Tetragonal Sr2BaBN3 from first principles

Sr2BaBN3 was built from Sr2CaBN3 (P4/mmm; itself a constructed crystal) by replacing Ca by Ba.

VASP relaxed the cell in HSE06, with PBE PAW potentials (B, N, Sr_sv, Ba_sv_GW), a 520 eV cutoff, Gaussian smearing of 0.02 eV, 25% exact exchange screened at 0.2 1/Å. That geometry also served for PBEsol+SOC (GPAW). A copy was also relaxed with r2SCAN (VASP) and the machine-learned potential PET-OMAD-S.

Computing times, on virtual CPUs of a shared Intel Xeon server
Method | k-points | One run
HSE06 (VASP) | 6×6×3 | not given
r2SCAN (VASP) | 6×6×3 | not given
PBEsol+SOC (GPAW) | 6×6×3 | 97 s on 2 CPUs
HLE17 (VASP) | 6×6×3 | not given
rSCAN (GPAW) | 6×6×3 | 3.7 min on 2 CPUs
r2SCANh (VASP) | 4×4×2 | not given
PET-OMAD-S | n/a | under 1 s on 1 CPU
One run is the wall time to compute the 7-atom cell from scratch, at fixed geometry with those k-points, plus any analysis of its bands, orbitals and charges, which differs between methods.

The crystal is tetragonal (P4/mmm). Its primitive cell in POSCAR format:
Sr2BaBN3
1.0
3.947 0 0
0 3.947 0
0 0 8.5692
B N Ba Sr
1 3 1 2
Direct
0.5 0.5 0.5
0 0 0
0.5 0.5 0.3427
0.5 0.5 0.6573
0.5 0.5 0
0 0 0.2832
0 0 0.7168

Ba has 6 N at 2.79 to 2.94 Å; Sr has 5 N at 2.43 to 2.84 Å.

Property | Method and value
Band gap (eV) | HSE06 gives 0.91, r2SCAN gives 0.34, PBEsol+SOC gives 0.00
Formation energy (eV/atom) | HSE06 gives −0.873, r2SCAN gives −1.053, PET-OMAD-S gives −0.930
Volume per atom (Å³) | HSE06 gives 19.07, r2SCAN gives 19.11, PET-OMAD-S gives 18.44
Harmonic-mean electron mass (m_e) | r2SCAN gives 0.329
Highest TO phonon at Γ (cm⁻¹) | PET-OMAD-S gives 1628

In HSE06 the conduction edge is mainly N s and Sr s.

At 0 K, PBEsol in the program Quantum ESPRESSO finds it unstable against strain.